Relaxed point defects in HgCd2Te2Se (Cmc21)

Each is one defect in a periodic cell, named by the atoms that it adds and removes. Nearby atoms may have rearranged, and its site needn't be the most stable one. Unless it was free, the lattice is the bulk crystal's, which may come from another functional.

One interstitial Cd atom (Cd17Hg8Se8Te16, charge +1, atomic moments summing to 0.7 μB), relaxed in r2SCAN+rVV10:
49
Lattice="0 -7.8029 7.4019 0 -7.8029 -7.4019 13.5234 0 0" pbc="T T T"
Te 2.193 -10.355 -4.837
Te 11.294 -10.357 -4.847
Se 13.498 -6.497 -4.801
Te 4.501 -6.409 -4.837
Te 8.975 -6.424 -4.844
Se 6.738 -10.403 -4.745
Cd 4.532 -9.127 -3.966
Cd 8.953 -9.14 -3.965
Cd 2.105 -5.212 -3.953
Cd 11.363 -5.213 -3.957
Hg 13.5 -8.982 -3.793
Cd 6.744 -4.953 -3.842
Hg 6.736 -7.669 -2.404
Te 2.213 -12.968 -1.134
Te 11.279 -12.971 -1.13
Se 6.744 -12.916 -1.096
Te 9.071 -9.093 -1.052
Se 13.494 -8.93 -1.121
Te 11.288 -5.156 -1.141
Te 2.221 -5.15 -1.141
Se 6.747 -5.009 -1.097
Te 8.988 -1.255 -1.138
Te 4.5 -1.249 -1.132
Se 13.508 -1.194 -1.073
Te 4.419 -9.107 -1.044
Cd 4.591 -14.19 -0.253
Cd 8.897 -14.198 -0.262
Cd 2.13 -2.484 -0.251
Cd 11.362 -2.488 -0.264
Cd 11.507 -10.355 -0.194
Cd 1.967 -10.349 -0.211
Cd 4.582 -6.335 -0.206
Cd 8.918 -6.324 -0.208
Hg 13.51 -14.31 -0.063
Hg 6.756 -10.456 -0.062
Hg 13.52 -6.449 -0.024
Hg 6.743 -2.47 0.018
Te 2.209 -10.344 2.581
Se 6.739 -10.326 2.602
Te 11.275 -10.338 2.597
Se 13.497 -6.527 2.623
Te 4.486 -6.424 2.59
Te 8.982 -6.418 2.588
Cd 4.567 -9.089 3.457
Cd 8.908 -9.081 3.451
Cd 2.091 -5.213 3.458
Cd 11.378 -5.211 3.458
Hg 6.729 -5.127 3.638
Hg 13.512 -9.018 3.677

Se in place of one Hg atom (Cd16Hg7Se9Te16, charge +1, atomic moments summing to 0.6 μB), loosely relaxed in r2SCAN+rVV10:
48
Lattice="0 -7.8029 7.4019 0 -7.8029 -7.4019 13.5234 0 0" pbc="T T T"
Se 6.763 -10.469 -4.696
Te 2.228 -10.383 -4.715
Te 11.319 -10.362 -4.698
Se 0.094 -6.493 -4.715
Te 4.56 -6.487 -4.73
Te 9.033 -6.493 -4.713
Cd 4.628 -9.161 -3.87
Cd 8.895 -9.169 -3.873
Cd 2.205 -5.255 -3.814
Cd 11.455 -5.331 -3.845
Hg 0.034 -8.94 -3.701
Hg 6.782 -5.164 -3.654
Se 13.402 -1.343 -1.183
Te 11.264 -13.068 -1.12
Te 9.042 -9.201 -1.051
Te 8.949 -1.307 -1.056
Te 2.202 -12.989 -0.983
Se 6.768 -12.906 -0.988
Te 4.528 -9.08 -1.047
Se 0.036 -9.009 -1.013
Se 6.778 -5.161 -0.99
Te 11.274 -5.22 -1.032
Te 2.237 -5.125 -1.009
Te 4.531 -1.272 -1.029
Se 13.236 -14.664 -0.295
Cd 8.906 -6.506 -0.185
Cd 8.825 -14.284 -0.101
Cd 4.628 -14.21 -0.141
Cd 2.162 -10.295 -0.137
Cd 11.465 -10.291 -0.121
Cd 4.61 -6.404 -0.147
Cd 11.245 -2.581 -0.095
Cd 2.171 -2.463 -0.108
Hg 0.019 -6.503 0.009
Hg 6.736 -2.673 0.047
Hg 6.741 -10.398 0.057
Te 8.979 -6.501 2.639
Se 6.762 -10.47 2.714
Te 11.239 -10.463 2.66
Te 2.315 -10.403 2.668
Se 0.04 -6.532 2.684
Te 4.53 -6.471 2.672
Hg 0.001 -9.084 3.432
Cd 11.377 -5.276 3.402
Cd 8.89 -9.157 3.527
Cd 4.662 -9.126 3.558
Cd 2.17 -5.247 3.597
Hg 6.76 -5.154 3.747

Te in place of one Hg atom (Cd16Hg7Se8Te17, charge +1, atomic moments summing to 0.6 μB), relaxed in r2SCAN+rVV10:
48
Lattice="0 -7.8029 7.4019 0 -7.8029 -7.4019 13.5234 0 0" pbc="T T T"
Te 11.297 -10.363 -4.76
Te 4.575 -6.497 -4.779
Te 9.016 -6.494 -4.772
Se 6.775 -10.464 -4.719
Te 2.248 -10.373 -4.746
Se 0.069 -6.508 -4.49
Cd 4.647 -9.158 -3.88
Cd 8.894 -9.156 -3.877
Cd 11.345 -5.278 -3.797
Cd 2.29 -5.209 -3.834
Hg 6.787 -5.161 -3.673
Hg 0.008 -9.137 -3.608
Se 0.004 -1.413 -1.213
Te 11.22 -12.92 -1.134
Te 4.533 -9.098 -1.067
Te 9.015 -9.136 -1.063
Te 2.1 -13.065 -1.036
Se 6.72 -12.903 -1.002
Se 0.055 -9.019 -0.967
Te 2.28 -5.175 -1.033
Te 11.247 -5.239 -1.002
Se 6.767 -5.13 -1.011
Te 4.556 -1.271 -1.042
Te 9.011 -1.279 -1.041
Cd 4.557 -14.191 -0.199
Cd 8.84 -14.217 -0.178
Cd 2.191 -10.382 -0.191
Cd 8.859 -6.478 -0.154
Cd 4.643 -6.434 -0.156
Cd 11.353 -2.567 -0.178
Cd 2.212 -2.513 -0.154
Cd 11.421 -10.234 -0.125
Hg 6.755 -10.405 0.041
Hg 0.028 -6.478 -0.022
Hg 6.776 -2.632 0.022
Te 13.007 -14.76 0.242
Te 2.332 -10.389 2.621
Se 0.043 -6.532 2.65
Se 6.779 -10.467 2.7
Te 11.242 -10.434 2.662
Te 4.549 -6.478 2.66
Te 8.984 -6.492 2.661
Hg 0.022 -9.08 3.428
Cd 11.395 -5.269 3.387
Cd 2.181 -5.249 3.542
Cd 4.676 -9.132 3.553
Cd 8.889 -9.148 3.551
Hg 6.761 -5.135 3.744

Hg in place of one Se atom (Cd16Hg9Se7Te16, charge +2), relaxed in r2SCAN+rVV10:
48
Lattice="0 -7.8029 7.4019 0 -7.8029 -7.4019 13.5234 0 0" pbc="T T T"
Te 2.258 -10.37 -4.804
Te 11.232 -10.362 -4.771
Te 4.53 -6.563 -4.792
Te 8.936 -6.582 -4.798
Hg 13.433 -6.599 -4.755
Se 6.737 -10.523 -4.71
Cd 4.647 -9.205 -3.832
Cd 8.827 -9.216 -3.819
Hg 6.742 -5.188 -3.676
Cd 2.421 -5.14 -3.742
Cd 10.994 -5.107 -3.723
Hg -0.001 -9.503 -3.516
Te 2.327 -12.959 -1.095
Te 11.191 -12.989 -1.054
Te 4.528 -1.348 -1.074
Te 8.937 -1.348 -1.07
Se 6.742 -12.937 -1.006
Te 4.53 -9.132 -1.044
Te 8.959 -9.12 -1.035
Se 13.501 -9.04 -0.96
Te 2.211 -5.244 -1
Se 6.727 -5.16 -1.028
Te 11.224 -5.212 -0.98
Se 13.495 -1.306 -1.039
Hg 0.019 -14.332 -0.607
Cd 4.651 -14.305 -0.209
Cd 8.832 -14.302 -0.213
Cd 2.153 -10.309 -0.171
Cd 11.33 -10.325 -0.181
Cd 4.628 -6.48 -0.162
Cd 2.15 -2.534 -0.229
Cd 11.312 -2.504 -0.187
Cd 8.82 -6.472 -0.134
Hg 13.467 -6.521 0.038
Hg 6.731 -2.696 0.043
Hg 6.748 -10.46 0.058
Te 2.206 -10.395 2.635
Te 11.282 -10.377 2.633
Te 4.526 -6.528 2.641
Se 6.745 -10.507 2.703
Te 8.977 -6.516 2.663
Se 13.505 -6.534 2.699
Cd 4.618 -9.191 3.516
Cd 8.866 -9.183 3.519
Cd 2.174 -5.264 3.459
Cd 11.334 -5.255 3.502
Hg 13.511 -9.036 3.676
Hg 6.744 -5.204 3.748

Hg in place of one Se atom (Cd16Hg9Se7Te16, charge -2), relaxed in r2SCAN+rVV10:
48
Lattice="0 -7.8029 7.4019 0 -7.8029 -7.4019 13.5234 0 0" pbc="T T T"
Te 4.552 -6.559 -4.884
Te 2.077 -10.382 -4.845
Te 8.714 -6.513 -4.814
Se 6.752 -10.512 -4.739
Te 11.472 -10.257 -4.678
Hg 12.316 -7.276 -4.675
Cd 1.888 -5.79 -4.293
Cd 4.515 -9.276 -4.04
Cd 8.964 -9.228 -3.963
Cd 10.939 -5.164 -3.688
Hg 6.596 -5.08 -3.677
Hg 1.061 -8.082 -3.024
Te 2.314 -12.955 -1.275
Te 4.418 -9.08 -1.161
Te 2.133 -5.136 -1.239
Se 6.828 -12.915 -1.111
Te 8.992 -9.085 -1.102
Te 4.478 -1.28 -1.122
Te 11.552 -13.2 -0.961
Se 6.706 -5.131 -1.014
Te 8.981 -1.284 -1.039
Se 13.489 -1.142 -1.042
Te 11.293 -5.195 -0.917
Se 13.414 -9.149 -0.767
Cd 4.644 -14.161 -0.312
Cd 9.03 -14.141 -0.254
Cd 4.466 -6.382 -0.301
Cd 11.25 -10.558 -0.191
Cd 8.873 -6.418 -0.152
Cd 2.062 -2.541 -0.23
Cd 2.103 -10.413 -0.125
Hg 6.681 -10.38 -0.132
Cd 11.403 -2.491 -0.099
Hg 6.704 -2.59 -0.01
Hg 0.127 -6.609 0.093
Hg 0.756 -14.572 0.683
Te 4.493 -6.631 2.527
Se 6.722 -10.429 2.597
Te 2.157 -10.713 2.684
Te 11.225 -10.408 2.668
Se 13.5 -6.585 2.743
Te 9.065 -6.468 2.669
Cd 2.187 -5.228 3.339
Cd 4.494 -9.31 3.47
Cd 8.856 -9.156 3.539
Hg 6.704 -5.251 3.609
Cd 11.42 -5.14 3.644
Hg 0.044 -9.137 3.725

Hg in place of one Se atom (Cd16Hg9Se7Te16, charge -4), relaxed in r2SCAN+rVV10:
48
Lattice="0 -7.8029 7.4019 0 -7.8029 -7.4019 13.5234 0 0" pbc="T T T"
Hg 12.051 -7.615 -6.066
Te 4.5 -6.543 -4.803
Se 6.797 -10.401 -4.714
Te 2.021 -10.244 -4.69
Te 9.013 -6.506 -4.693
Te 11.501 -10.5 -4.622
Cd 4.528 -9.256 -3.971
Cd 9.089 -9.256 -3.958
Cd 11.684 -5.587 -3.927
Cd 2.106 -5.427 -3.842
Hg 6.733 -5.184 -3.761
Hg 0.368 -7.645 -3.576
Te 2.105 -13.134 -1.115
Te 11.427 -13.124 -1.1
Te 4.523 -9.106 -1.105
Te 9.047 -9.136 -1.087
Te 11.388 -5.268 -1.065
Se 6.799 -12.981 -0.993
Se 0.02 -9.146 -1.019
Te 2.217 -5.176 -0.991
Se 6.784 -5.137 -1.014
Te 4.509 -1.309 -1.025
Te 9.096 -1.327 -1.021
Se 13.512 -1.136 -1.012
Cd 4.539 -14.166 -0.246
Cd 2.161 -10.464 -0.203
Cd 11.42 -10.471 -0.177
Cd 4.627 -6.423 -0.181
Cd 8.966 -6.44 -0.232
Cd 9.031 -14.198 -0.145
Cd 11.517 -2.623 -0.057
Cd 2.049 -2.485 -0.103
Hg 6.773 -10.441 -0.008
Hg 6.798 -2.6 -0.006
Hg 0.026 -6.75 0.149
Hg 0.221 -12.98 1.403
Te 8.954 -6.551 2.596
Te 4.485 -6.451 2.647
Te 11.206 -10.56 2.66
Te 2.386 -10.47 2.658
Se 6.777 -10.42 2.692
Se 0.016 -6.682 2.774
Cd 11.339 -5.355 3.504
Cd 2.079 -5.129 3.477
Cd 8.956 -9.191 3.557
Cd 4.648 -9.113 3.552
Hg 6.768 -5.114 3.701
Hg 0.005 -9.314 3.777

Hg in place of one Se atom (Cd16Hg9Se7Te16, charge -1, atomic moments summing to 0.6 μB), relaxed in r2SCAN+rVV10:
48
Lattice="0 -7.8029 7.4019 0 -7.8029 -7.4019 13.5234 0 0" pbc="T T T"
Hg 12.28 -7.305 -5.134
Te 4.535 -6.576 -4.794
Te 8.817 -6.556 -4.789
Se 6.726 -10.538 -4.722
Te 2.027 -10.349 -4.662
Te 11.469 -10.236 -4.687
Cd 8.933 -9.293 -3.962
Cd 4.521 -9.296 -3.948
Cd 2.207 -5.393 -3.717
Cd 11.096 -5.23 -3.729
Hg 6.667 -5.147 -3.68
Hg 0.98 -7.784 -3.367
Te 11.313 -13.022 -1.16
Te 2.302 -13.001 -1.125
Te 4.489 -9.127 -1.088
Te 8.971 -9.111 -1.117
Te 4.5 -1.325 -1.061
Te 9.002 -1.315 -1.062
Se 13.496 -1.336 -1.088
Se 6.776 -12.945 -1.049
Se 13.496 -9.118 -1.04
Te 11.352 -5.261 -0.962
Se 6.748 -5.139 -1.013
Te 2.254 -5.137 -0.885
Cd 4.648 -14.243 -0.209
Cd 8.957 -14.204 -0.225
Cd 2.104 -10.363 -0.177
Cd 11.333 -10.388 -0.246
Cd 4.626 -6.467 -0.165
Cd 8.904 -6.447 -0.218
Cd 11.362 -2.57 -0.089
Hg 0.151 -14.385 0.025
Hg 6.742 -10.426 -0.017
Hg 6.752 -2.622 0.015
Cd 2.116 -2.464 -0.044
Hg 0.104 -6.737 0.097
Te 2.186 -10.592 2.639
Te 11.232 -10.463 2.594
Te 9.007 -6.515 2.608
Se 6.726 -10.458 2.671
Te 4.461 -6.58 2.656
Se 13.472 -6.621 2.747
Cd 11.349 -5.158 3.435
Cd 4.526 -9.262 3.519
Cd 8.889 -9.186 3.521
Cd 2.097 -5.243 3.451
Hg 13.5 -9.187 3.691
Hg 6.728 -5.26 3.677

Hg in place of one Se atom (Cd16Hg9Se7Te16, charge -3, atomic moments summing to 0.6 μB), relaxed in r2SCAN+rVV10:
48
Lattice="0 -7.8029 7.4019 0 -7.8029 -7.4019 13.5234 0 0" pbc="T T T"
Hg 12.093 -7.595 -6.045
Te 4.475 -6.542 -4.782
Te 11.492 -10.475 -4.666
Se 6.785 -10.439 -4.713
Te 2.024 -10.251 -4.689
Te 8.991 -6.509 -4.708
Cd 4.528 -9.266 -3.956
Cd 9.066 -9.272 -3.971
Cd 11.654 -5.548 -3.947
Cd 2.083 -5.373 -3.818
Hg 6.719 -5.201 -3.737
Hg 0.414 -7.677 -3.558
Te 2.124 -13.123 -1.095
Te 11.426 -13.13 -1.105
Te 9.053 -9.15 -1.1
Te 4.529 -9.109 -1.092
Te 11.391 -5.301 -1.091
Se 6.8 -12.978 -1.002
Se 0.03 -9.152 -1.023
Te 2.203 -5.187 -0.972
Se 6.78 -5.143 -1.018
Te 4.516 -1.301 -1.01
Te 9.082 -1.333 -1.025
Se 13.509 -1.154 -1.005
Cd 4.552 -14.162 -0.228
Cd 9.025 -14.199 -0.162
Cd 2.174 -10.454 -0.184
Cd 11.424 -10.476 -0.191
Cd 8.957 -6.459 -0.249
Cd 4.621 -6.425 -0.181
Cd 11.499 -2.647 -0.105
Cd 2.058 -2.494 -0.103
Hg 6.782 -10.432 -0.021
Hg 6.794 -2.611 -0.004
Hg 0.025 -6.772 0.154
Hg 0.214 -12.922 1.377
Te 8.96 -6.559 2.589
Te 4.487 -6.449 2.649
Te 11.239 -10.527 2.66
Te 2.391 -10.432 2.681
Se 6.771 -10.449 2.68
Se 0.005 -6.663 2.777
Cd 11.331 -5.322 3.504
Cd 2.08 -5.135 3.495
Cd 8.943 -9.207 3.554
Cd 4.675 -9.102 3.576
Hg 6.775 -5.149 3.702
Hg 0.021 -9.279 3.781

Hg in place of one Te atom (Cd16Hg9Se8Te15, charge +2), relaxed in r2SCAN+rVV10:
48
Lattice="0 -7.8029 7.4019 0 -7.8029 -7.4019 13.5234 0 0" pbc="T T T"
Te 9.009 -6.535 -4.751
Te 2.212 -10.468 -4.703
Te 11.223 -10.433 -4.687
Se 13.511 -6.631 -4.677
Se 6.736 -10.503 -4.622
Te 4.602 -6.526 -4.624
Cd 2.162 -5.316 -4.253
Cd 11.38 -5.289 -3.93
Cd 4.585 -9.215 -3.835
Cd 8.849 -9.169 -3.811
Hg 13.458 -9.144 -3.689
Hg 6.886 -5.075 -3.704
Te 11.351 -5.095 -1.098
Te 9.01 -1.255 -1.076
Te 2.256 -13.014 -0.957
Te 11.259 -12.97 -1.015
Se 6.701 -12.931 -0.961
Te 4.46 -9.113 -1.012
Se 0.109 -9.013 -0.999
Te 9.032 -9.039 -1.019
Hg 2.25 -5.222 -0.976
Se 6.777 -5.04 -1.022
Te 4.602 -1.368 -1.013
Se 13.493 -1.241 -0.986
Cd 8.863 -14.198 -0.157
Cd 11.431 -10.287 -0.209
Cd 8.936 -6.345 -0.222
Cd 4.619 -14.304 -0.069
Cd 11.338 -2.458 -0.068
Hg 13.47 -14.314 0.005
Cd 2.151 -10.376 0.017
Hg 6.802 -10.409 -0.033
Cd 4.975 -6.603 -0.022
Cd 2.177 -2.183 -0.027
Hg 13.083 -6.747 0.21
Hg 6.901 -2.582 0.156
Te 11.216 -10.434 2.608
Te 9.022 -6.509 2.602
Se 6.725 -10.443 2.653
Te 4.54 -6.469 2.712
Te 2.202 -10.385 2.842
Se 0.009 -6.601 2.781
Cd 8.854 -9.162 3.511
Cd 4.632 -9.143 3.558
Cd 2.147 -5.312 3.638
Cd 11.362 -5.297 3.584
Hg 13.349 -9.142 3.753
Hg 6.871 -5.205 3.789

Hg in place of one Te atom (Cd16Hg9Se8Te15, charge -2), relaxed in r2SCAN+rVV10:
48
Lattice="0 -7.8029 7.4019 0 -7.8029 -7.4019 13.5234 0 0" pbc="T T T"
Se 13.341 -6.69 -4.901
Te 11.334 -10.432 -4.83
Te 4.595 -6.515 -4.791
Te 8.976 -6.535 -4.795
Se 6.769 -10.458 -4.717
Te 2.345 -10.41 -4.588
Cd 2.026 -5.382 -4.376
Cd 8.966 -9.229 -3.89
Cd 11.356 -5.237 -3.922
Cd 4.678 -9.14 -3.716
Hg 0.015 -9.123 -3.571
Hg 6.807 -5.171 -3.616
Hg 1.977 -6.191 -1.728
Te 11.231 -12.889 -1.097
Te 9.006 -9.146 -1.061
Te 11.228 -5.248 -1.135
Te 8.981 -1.195 -1.082
Se 6.633 -12.888 -1.019
Se 0.062 -8.768 -0.959
Se 6.798 -5.119 -0.97
Te 4.314 -1.455 -0.958
Te 2.131 -13.014 -0.855
Te 4.482 -8.844 -0.904
Se 0.179 -1.466 -0.92
Cd 11.357 -2.54 -0.319
Hg 13.273 -14.596 -0.208
Cd 4.555 -14.34 -0.234
Cd 8.831 -14.112 -0.209
Cd 2.086 -10.255 -0.167
Cd 11.528 -10.189 -0.192
Cd 8.918 -6.455 -0.203
Hg 6.729 -2.545 -0.053
Hg 6.666 -10.353 0.004
Cd 4.453 -6.043 -0.006
Cd 2.95 -3.761 0.216
Hg 0.318 -4.694 0.252
Te 11.327 -10.351 2.625
Se 0.082 -6.587 2.592
Te 9.017 -6.475 2.636
Se 6.769 -10.486 2.697
Te 2.143 -10.418 2.694
Te 4.484 -6.632 2.846
Cd 8.919 -9.163 3.485
Cd 11.493 -5.32 3.478
Cd 4.581 -9.334 3.636
Cd 2.095 -5.291 3.727
Hg 6.725 -5.182 3.678
Hg 13.458 -8.872 3.916

Hg in place of one Te atom (Cd16Hg9Se8Te15, charge -4), relaxed in r2SCAN+rVV10:
48
Lattice="0 -7.8029 7.4019 0 -7.8029 -7.4019 13.5234 0 0" pbc="T T T"
Te 11.239 -10.395 -4.776
Se 6.686 -10.41 -4.7
Se 13.499 -6.615 -4.661
Te 8.944 -6.463 -4.651
Te 4.226 -6.385 -4.57
Cd 4.412 -9.173 -3.973
Cd 8.875 -9.184 -3.831
Hg 0.144 -9.234 -3.668
Cd 11.395 -5.286 -3.732
Hg 6.577 -5.276 -3.562
Cd 1.709 -5.092 -3.274
Hg 3.627 -4.298 -1.269
Te 11.187 -13.007 -1.054
Te 4.55 -9.111 -1.092
Se 13.352 -8.958 -1.059
Te 2.197 -12.86 -0.97
Te 8.948 -9.125 -0.99
Se 0.023 -1.269 -0.977
Te 8.925 -1.302 -1.027
Se 6.71 -12.972 -0.887
Te 11.571 -5.276 -0.925
Se 6.991 -5.191 -0.899
Te 4.288 -1.26 -0.902
Cd 0.855 -3.929 -0.612
Cd 2.024 -10.102 -0.168
Hg 1.779 -6.69 -0.17
Cd 11.325 -2.543 -0.235
Cd 8.872 -14.253 -0.076
Cd 11.361 -10.363 -0.13
Cd 9.18 -6.427 -0.15
Cd 4.521 -14.199 -0.004
Cd 4.754 -6.486 -0.013
Hg 6.577 -2.611 -0.032
Hg 13.474 -14.385 0.057
Hg 6.687 -10.454 0.148
Te 2.181 -2.693 2.289
Se 13.514 -6.451 2.523
Te 2.187 -10.367 2.628
Te 11.323 -10.403 2.708
Te 8.973 -6.517 2.694
Se 6.696 -10.489 2.838
Te 4.503 -6.484 2.801
Cd 8.912 -9.21 3.531
Cd 11.405 -5.284 3.522
Cd 2.032 -5.175 3.619
Cd 4.531 -9.166 3.691
Hg 0.052 -8.787 3.775
Hg 6.744 -5.101 3.812

Hg in place of one Te atom (Cd16Hg9Se8Te15, charge +1, atomic moments summing to 0.5 μB), loosely relaxed in r2SCAN+rVV10:
48
Lattice="0 -7.8029 7.4019 0 -7.8029 -7.4019 13.5234 0 0" pbc="T T T"
Te 8.991 -6.553 -4.764
Te 2.229 -10.507 -4.693
Te 11.23 -10.442 -4.72
Se 13.461 -6.672 -4.656
Se 6.732 -10.497 -4.629
Te 4.57 -6.527 -4.632
Cd 2.103 -5.323 -4.319
Cd 11.343 -5.282 -3.878
Cd 4.581 -9.215 -3.818
Cd 8.873 -9.185 -3.821
Hg 6.86 -5.11 -3.697
Hg 13.471 -9.223 -3.601
Te 11.251 -5.158 -1.083
Te 9.01 -1.24 -1.056
Te 2.231 -13.017 -0.951
Te 11.259 -12.983 -1.006
Se 6.706 -12.909 -0.976
Te 9.007 -9.089 -1.023
Se 0.016 -8.993 -0.97
Te 4.441 -9.045 -1
Se 6.873 -5.046 -1.021
Te 4.626 -1.32 -1.041
Se 13.516 -1.315 -0.937
Hg 2.501 -5.11 -0.779
Cd 8.861 -14.191 -0.163
Cd 11.406 -10.306 -0.155
Cd 4.626 -14.268 -0.093
Cd 2.091 -10.333 -0.061
Cd 4.928 -6.465 -0.094
Cd 8.948 -6.433 -0.144
Cd 11.322 -2.547 -0.117
Hg 13.442 -14.378 0.024
Hg 6.744 -10.387 -0.02
Hg 0.08 -6.371 -0.048
Cd 2.242 -2.218 -0.022
Hg 6.879 -2.593 0.138
Se 6.736 -10.46 2.666
Te 11.239 -10.432 2.651
Se 13.47 -6.616 2.724
Te 4.49 -6.51 2.683
Te 8.991 -6.524 2.667
Te 2.166 -10.398 2.804
Cd 4.605 -9.195 3.524
Cd 8.871 -9.189 3.539
Cd 2.065 -5.382 3.633
Cd 11.364 -5.297 3.581
Hg 13.363 -9.041 3.793
Hg 6.776 -5.22 3.758

Hg in place of one Te atom (Cd16Hg9Se8Te15, charge -1, atomic moments summing to 0.5 μB), relaxed in r2SCAN+rVV10:
48
Lattice="0 -7.8029 7.4019 0 -7.8029 -7.4019 13.5234 0 0" pbc="T T T"
Te 11.321 -10.394 -4.761
Se 13.401 -6.662 -4.803
Te 4.653 -6.528 -4.83
Te 8.994 -6.491 -4.75
Se 6.765 -10.43 -4.705
Te 2.305 -10.391 -4.629
Cd 2.126 -5.354 -4.452
Cd 8.938 -9.181 -3.852
Cd 11.377 -5.227 -3.854
Cd 4.655 -9.148 -3.714
Hg 6.809 -5.108 -3.624
Hg 0.019 -9.141 -3.51
Hg 2.109 -6.581 -1.893
Te 11.256 -5.26 -1.051
Te 11.29 -12.95 -1.041
Se 6.675 -12.939 -1.046
Te 9.008 -9.144 -1.027
Se 6.729 -5.103 -0.969
Te 4.397 -1.48 -1.035
Te 9.039 -1.219 -1.041
Te 2.182 -13.007 -0.885
Te 4.511 -8.855 -0.901
Se 0.035 -8.796 -0.9
Se 0.204 -1.473 -0.902
Cd 4.582 -14.367 -0.262
Cd 8.87 -14.136 -0.175
Cd 2.116 -10.25 -0.175
Cd 11.498 -10.244 -0.159
Cd 8.869 -6.452 -0.177
Cd 11.406 -2.572 -0.219
Hg 13.402 -14.562 -0.097
Cd 4.316 -5.899 -0.094
Hg 6.679 -10.419 -0.023
Cd 2.36 -3.251 -0.034
Hg 6.793 -2.553 -0.014
Hg 0.437 -5.2 0.172
Te 2.161 -10.401 2.693
Se 6.765 -10.443 2.683
Te 11.299 -10.355 2.667
Se 0.026 -6.589 2.663
Te 4.432 -6.507 2.717
Te 9.009 -6.461 2.654
Cd 4.587 -9.222 3.536
Cd 8.901 -9.136 3.532
Cd 11.45 -5.273 3.529
Cd 2.055 -5.257 3.7
Hg 6.72 -5.16 3.655
Hg 13.456 -8.966 3.894

Cd in place of one Se atom (Cd17Hg8Se7Te16, charge +4), relaxed in r2SCAN+rVV10:
48
Lattice="0 -7.8029 7.4019 0 -7.8029 -7.4019 13.5234 0 0" pbc="T T T"
Cd 11 -7.892 -6.525
Te 9.024 -6.566 -4.901
Te 2.393 -10.351 -4.761
Te 4.696 -6.574 -4.789
Se 6.807 -10.433 -4.667
Te 11.352 -10.256 -4.739
Cd 4.729 -9.173 -3.694
Cd 8.879 -9.18 -3.724
Cd 2.759 -5 -3.648
Hg 6.579 -4.964 -3.566
Cd 10.837 -4.907 -3.645
Hg 0.201 -9.598 -3.391
Te 2.293 -12.964 -1.058
Te 11.132 -12.979 -1.088
Te 4.577 -1.334 -1.078
Se 6.572 -12.796 -1.038
Te 8.994 -9.152 -0.971
Te 11.341 -5.496 -1.013
Te 2.291 -5.176 -0.958
Se 6.837 -5.107 -0.978
Te 9.024 -1.345 -1.012
Te 4.507 -9.071 -0.944
Se 13.517 -9.096 -0.882
Se 13.454 -1.345 -0.893
Hg 13.519 -14.322 -0.676
Cd 8.601 -14.178 -0.396
Cd 4.61 -14.312 -0.205
Cd 11.352 -2.896 -0.233
Cd 2.211 -2.487 -0.157
Cd 2.165 -10.336 -0.084
Cd 11.351 -10.347 -0.092
Cd 8.865 -6.513 -0.094
Cd 4.703 -6.403 -0.137
Hg 6.728 -10.358 0.115
Hg 0.188 -6.61 0.117
Hg 6.702 -2.651 0.127
Se 6.931 -10.409 2.749
Te 2.31 -10.322 2.707
Te 11.399 -10.272 2.7
Te 4.59 -6.51 2.653
Te 8.992 -6.369 2.69
Se 0.086 -6.535 2.753
Cd 11.423 -5.283 3.443
Cd 4.754 -9.146 3.517
Cd 9.035 -9.01 3.531
Cd 2.273 -5.23 3.493
Hg 6.707 -5.104 3.722
Hg 0.12 -9.023 3.836

Cd in place of one Se atom (Cd17Hg8Se7Te16, charge -2), relaxed in r2SCAN+rVV10:
48
Lattice="0 -7.8029 7.4019 0 -7.8029 -7.4019 13.5234 0 0" pbc="T T T"
Te 2.108 -10.437 -4.867
Te 4.472 -6.55 -4.858
Cd 12.512 -7.351 -4.772
Te 8.779 -6.461 -4.766
Se 6.752 -10.522 -4.745
Te 11.467 -10.139 -4.67
Cd 1.76 -5.881 -4.301
Cd 4.523 -9.274 -4.063
Cd 8.908 -9.177 -3.962
Cd 11.212 -5.281 -3.714
Hg 6.6 -5.093 -3.728
Hg 1.021 -8.203 -2.994
Te 2.361 -12.935 -1.272
Te 2.114 -5.174 -1.27
Te 4.428 -9.09 -1.179
Se 6.815 -12.906 -1.09
Te 8.994 -9.075 -1.095
Te 4.486 -1.291 -1.125
Se 13.515 -1.142 -1.068
Te 11.511 -13.161 -0.977
Se 6.695 -5.141 -1.036
Te 8.975 -1.269 -1.027
Te 11.264 -5.142 -0.887
Se 13.426 -9.136 -0.687
Cd 4.661 -14.19 -0.272
Cd 4.461 -6.39 -0.315
Cd 2.073 -2.567 -0.26
Cd 8.998 -14.144 -0.207
Cd 11.243 -10.533 -0.127
Cd 2.128 -10.398 -0.091
Hg 6.691 -10.357 -0.097
Cd 8.863 -6.407 -0.147
Cd 11.417 -2.445 -0.098
Hg 6.711 -2.622 -0.026
Hg 0.059 -6.544 0.091
Hg 0.66 -14.439 0.531
Te 4.498 -6.652 2.517
Se 6.719 -10.405 2.618
Te 2.135 -10.763 2.701
Te 11.175 -10.437 2.713
Te 9.083 -6.417 2.68
Se 13.483 -6.592 2.752
Cd 2.179 -5.281 3.336
Cd 4.46 -9.332 3.463
Cd 8.851 -9.108 3.552
Hg 6.696 -5.268 3.629
Cd 11.459 -5.08 3.627
Hg 0.007 -9.183 3.7
